Relaxed surfaces of ZnGa4GeTaHf (Pmm2)

Miller indices refer to the conventional cell with roughly a = 3.8 Å, b = 3.8 Å, c = 8.9 Å. A slab's termination, or an adsorbate's site, needn't be the most stable one. Unless it was free, the lattice is the bulk crystal's, which may come from another functional.

A (001) slab (8 Ga, 2 Ge, 2 Hf, 2 Ta and 2 Zn atoms), relaxed in r2SCAN with the first 8 atoms held:
16
Lattice="3.7885 0 0 0 3.8118 0 0 0 30.8616" pbc="T T F"
Ga 0 0 12.021
Ge 1.894 1.906 12.025
Ta 0 1.906 14.103
Ga 1.894 0 14.466
Zn 0 0 16.396
Ga 1.894 1.906 16.401
Ga 0 1.906 18.329
Hf 1.894 0 18.741
Ga 1.894 1.906 7.417
Zn 0 0 7.509
Ga 0 1.906 9.348
Hf 1.894 0 9.846
Ga 0 0 20.948
Ge 1.894 1.906 20.962
Ta 0 1.906 22.974
Ga 1.894 0 23.511

A (001) slab (8 Ga, 2 Ge, 2 Hf, 2 Ta and 2 Zn atoms), relaxed in r2SCAN with the first 8 atoms held:
16
Lattice="3.7885 0 0 0 3.8118 0 0 0 30.8644" pbc="T T F"
Ta 0 1.906 12.171
Ga 1.894 0 12.533
Zn 0 0 14.463
Ga 1.894 1.906 14.468
Ga 0 1.906 16.396
Hf 1.894 0 16.808
Ga 0 0 18.984
Ge 1.894 1.906 18.988
Ga 0 1.906 7.262
Hf 1.894 0 7.911
Ga 0 0 10.058
Ge 1.894 1.906 10.065
Ta 0 1.906 21.069
Ga 1.894 0 21.44
Zn 0 0 23.297
Ga 1.894 1.906 23.471

A (112) slab (20 Ga, 5 Ge, 5 Hf, 5 Ta and 5 Zn atoms), relaxed in r2SCAN with the first 8 atoms held:
40
Lattice="5.3743 0 0 -0.0329 10.3933 0 0 0 24.5023" pbc="T T F"
Ga 1.352 8.567 12.1
Ta 4.055 3.561 12.215
Ga 0.033 1.083 12.288
Ge 2.72 1.087 12.29
Ga 0.016 6.222 12.253
Zn 2.704 6.218 12.251
Hf 4.039 8.92 12.313
Ga 1.368 3.871 12.402
Ga 1.327 0.92 7.118
Ga 1.302 6.591 7.46
Ga 5.248 8.976 7.531
Ge 2.785 3.947 7.635
Zn 2.655 8.943 7.563
Hf 4.011 1.288 7.741
Ga 0.054 3.886 7.669
Ta 3.986 6.351 7.826
Ga 4.013 9.86 9.766
Ge 0.016 2.456 9.947
Ga 2.688 2.473 9.945
Ga 2.665 7.546 9.923
Zn 0.031 7.571 9.921
Hf 1.325 10.309 9.94
Ta 1.34 4.964 9.97
Ga 4.034 5.129 10.097
Ga 4.072 7.24 14.397
Ta 1.393 2.165 14.514
Ge 0.019 10.111 14.546
Zn 0.051 4.812 14.567
Ga 2.744 4.818 14.561
Ga 2.694 10.083 14.601
Ga 4.085 2.532 14.664
Hf 1.398 7.465 14.851
Ta 4.133 0.85 16.646
Hf 4.063 6.175 16.8
Ga 1.382 5.383 16.923
Ga 0.088 8.88 16.898
Zn 2.787 3.294 16.982
Ga 5.315 3.285 17.012
Ge 2.913 8.775 16.977
Ga 1.448 0.972 17.185

A (101) slab (24 Ga, 6 Ge, 6 Hf, 6 Ta and 6 Zn atoms), relaxed in r2SCAN with the first 20 atoms held:
48
Lattice="7.6236 0 0 0 9.6691 0 0 0 25.4569" pbc="T T F"
Ga 1.906 0.286 10.986
Ga 5.718 0.286 10.986
Ga 0 5.659 11.215
Ga 3.812 5.659 11.215
Ga 0 2.667 12
Ga 3.812 2.667 12
Ga 1.906 7.439 11.973
Ga 5.718 7.439 11.973
Ta 1.906 4.583 12.816
Ta 5.718 4.583 12.816
Hf 0 9.592 12.89
Hf 3.812 9.592 12.89
Ge 1.906 1.929 13.744
Ge 5.718 1.929 13.744
Zn 0 6.693 13.714
Zn 3.812 6.693 13.714
Ga 1.906 8.471 14.471
Ga 5.718 8.471 14.471
Ga 0 4.174 14.7
Ga 3.812 4.174 14.7
Ga 1.906 3.089 7.78
Ga 3.832 7.402 7.858
Ga 7.603 7.402 7.858
Ga 3.924 4.387 8.45
Ga 7.511 4.387 8.45
Ga 1.906 8.981 8.385
Ga 5.718 9.101 8.383
Hf 0.057 1.396 9.314
Hf 3.755 1.396 9.314
Ta 1.906 6.126 9.447
Ta 5.718 6.161 9.416
Ge 5.718 3.356 10.092
Ge 1.906 3.434 10.347
Zn 3.815 8.206 10.286
Zn 7.621 8.206 10.286
Ga 5.718 5.935 15.375
Ga 3.813 1.194 15.577
Ga 7.622 1.194 15.577
Ga 1.906 6.01 15.726
Ta 1.906 3.086 16.173
Ta 5.718 3.135 16.192
Hf 3.877 8.111 16.433
Hf 7.558 8.111 16.433
Ge 5.718 0.518 17.139
Ge 1.906 0.5 17.177
Zn 0.053 4.903 17.297
Zn 3.759 4.903 17.297
Ga 5.718 6.317 17.899

A (011) slab (24 Ga, 6 Ge, 6 Hf, 6 Ta and 6 Zn atoms), relaxed in r2SCAN with the first 20 atoms held:
48
Lattice="7.5771 0 0 0 9.6782 0 0 0 25.5111" pbc="T T F"
Ga 0 0.483 10.773
Ga 3.789 0.483 10.773
Ga 1.894 4.785 11.004
Ga 5.683 4.785 11.004
Zn 0 3.01 11.764
Zn 3.789 3.01 11.764
Ge 1.894 7.779 11.794
Ge 5.683 7.779 11.794
Ta 0 5.868 12.613
Ta 3.789 5.868 12.613
Hf 1.894 0.855 12.688
Hf 5.683 0.855 12.688
Ga 1.894 3.756 13.518
Ga 5.683 3.756 13.518
Ga 0 8.533 13.544
Ga 3.789 8.533 13.544
Ga 0 1.984 14.277
Ga 3.789 1.984 14.277
Ga 1.894 6.286 14.507
Ga 5.683 6.286 14.507
Ga 1.894 3.014 7.586
Zn 0.017 1.447 8.21
Zn 3.771 1.447 8.21
Ge 5.683 6.206 8.349
Ge 1.894 6.306 8.378
Hf 5.683 8.984 9.146
Ta 0.034 4.379 9.222
Ta 3.755 4.379 9.222
Hf 1.894 9.036 9.171
Ga 5.683 2.363 9.705
Ga 3.802 7.031 10.009
Ga 7.564 7.031 10.009
Ga 1.894 2.267 10.075
Zn 0.009 4.539 15.144
Zn 3.78 4.539 15.144
Ge 5.683 9.311 15.241
Ge 1.894 9.223 15.489
Ta 3.812 7.303 16.075
Ta 7.553 7.303 16.075
Hf 1.894 2.438 16.271
Hf 5.683 2.474 16.28
Ga 3.799 0.392 17.042
Ga 7.566 0.392 17.042
Ga 5.683 5.582 17.143
Ga 1.894 5.756 17.229
Ga 0.042 4.127 17.607
Ga 3.746 4.127 17.607
Ga 5.683 8.457 17.784

A (111) slab (16 Ga, 4 Ge, 4 Hf, 4 Ta and 4 Zn atoms), relaxed in r2SCAN with the first 12 atoms held:
32
Lattice="5.3743 0 0 2.6707 9.293 0 0 0 24.7526" pbc="T T F"
Zn 2.704 7.731 10.8
Ga 5.391 7.736 10.801
Ta 4.055 5.148 11.423
Ga 6.743 5.495 11.528
Ge 2.72 2.77 12.108
Ga 5.407 2.765 12.107
Ga 4.055 9.193 12.645
Hf 4.072 0.294 12.764
Ga 2.72 6.959 13.373
Zn 5.407 6.954 13.372
Ta 1.385 4.371 13.995
Ga 4.072 4.718 14.1
Ga 1.414 1.202 7.216
Hf 4.106 1.723 7.717
Zn 5.411 8.407 8.149
Ga 2.584 8.42 8.151
Ga 4.003 6.182 8.663
Ta 6.686 6.014 9.045
Ge 5.367 3.646 9.345
Ga 2.704 3.633 9.364
Ga 4.074 0.616 10.106
Hf 1.375 1.041 10.154
Ga 2.713 2.018 14.611
Ge 5.411 2.009 14.592
Hf 4.131 8.818 15.405
Ga 6.823 8.298 15.792
Ga 5.376 6.102 16.047
Zn 2.784 6.089 16.051
Ta 4.108 3.593 16.425
Ga 1.43 3.906 16.898
Ge 2.85 1.288 17.028
Ga 5.517 1.367 17.083
